Relaxed structures from a DFT study of the aqueous cleavage of the In-N bond of In(OH)F(H2O)-NHIn(OH)2(H2O) (a cluster model of InN) by acid hydrolysis with H3O⁺; 3 further explicit waters, hydrolysis

They can include metastable forms and fragments. Learned potentials proposed many of the starting structures.

The reactants' complex (1 F, 17 H, 2 In, 1 N and 9 O atoms, charge +1, singlet), relaxed in B3LYP-D4 in a continuum of water:
30
pbc="F F F"
O -0.885 -2.474 0.177
In -1.813 -0.828 -0.748
O -3.74 -1.112 -1.369
O 1.157 2.68 0.069
N -1.23 0.73 0.648
In 0.905 0.705 1.103
O 1.644 -2.932 -0.601
O 0.541 -1.321 2.042
F 2.826 0.715 1.81
O 0.442 1.717 3.115
O 1.622 -0.244 -0.792
O -0.133 2.488 -2.21
O -0.559 -0.149 -2.282
H -1.502 -3.195 0.374
H -4.208 -1.66 -0.72
H 2.084 2.902 -0.118
H 0.681 2.662 -0.823
H -1.755 0.635 1.522
H 1.709 -3.335 -1.48
H 1.356 -1.824 2.204
H -0.018 -1.879 1.408
H -0.206 2.44 3.058
H -1.484 1.644 0.263
H 1.767 -1.226 -0.692
H 0.896 -0.189 -1.484
H 0.672 -2.905 -0.391
H -0.983 2.954 -2.201
H -0.358 1.519 -2.302
H -0.652 -0.619 -3.124
H 1.226 2.101 3.543

The products' complex (1 F, 17 H, 2 In, 1 N and 9 O atoms, charge +1, singlet), relaxed in B3LYP-D4 in a continuum of water:
30
pbc="F F F"
O -0.783 -2.28 0.376
In -1.942 -0.747 -0.442
O -3.769 -1.315 -1.172
O 2.131 2.522 -0.021
N -2.222 0.733 1.14
In 1.785 0.563 1.035
O -0.174 2.867 -1.227
O 1.168 -1.426 1.83
F 3.702 0.398 1.67
O 0.299 1.449 2.144
O 1.667 -0.28 -0.941
O 1.362 -2.917 -1.116
O -0.701 0.292 -1.764
H -1.337 -2.972 0.77
H -3.66 -2.077 -1.76
H 2.854 2.49 -0.668
H 1.29 2.729 -0.543
H -2.693 1.57 0.783
H -0.428 1.939 -1.488
H 0.355 -1.784 1.327
H 0.92 -1.385 2.768
H -2.792 0.369 1.908
H -1.294 1.027 1.532
H 1.69 -1.281 -0.974
H 0.763 -0.037 -1.352
H -0.17 3.378 -2.05
H 1.959 -3.463 -0.581
H 0.527 -2.841 -0.582
H -0.883 0.066 -2.689
H 0.378 2.413 2.089
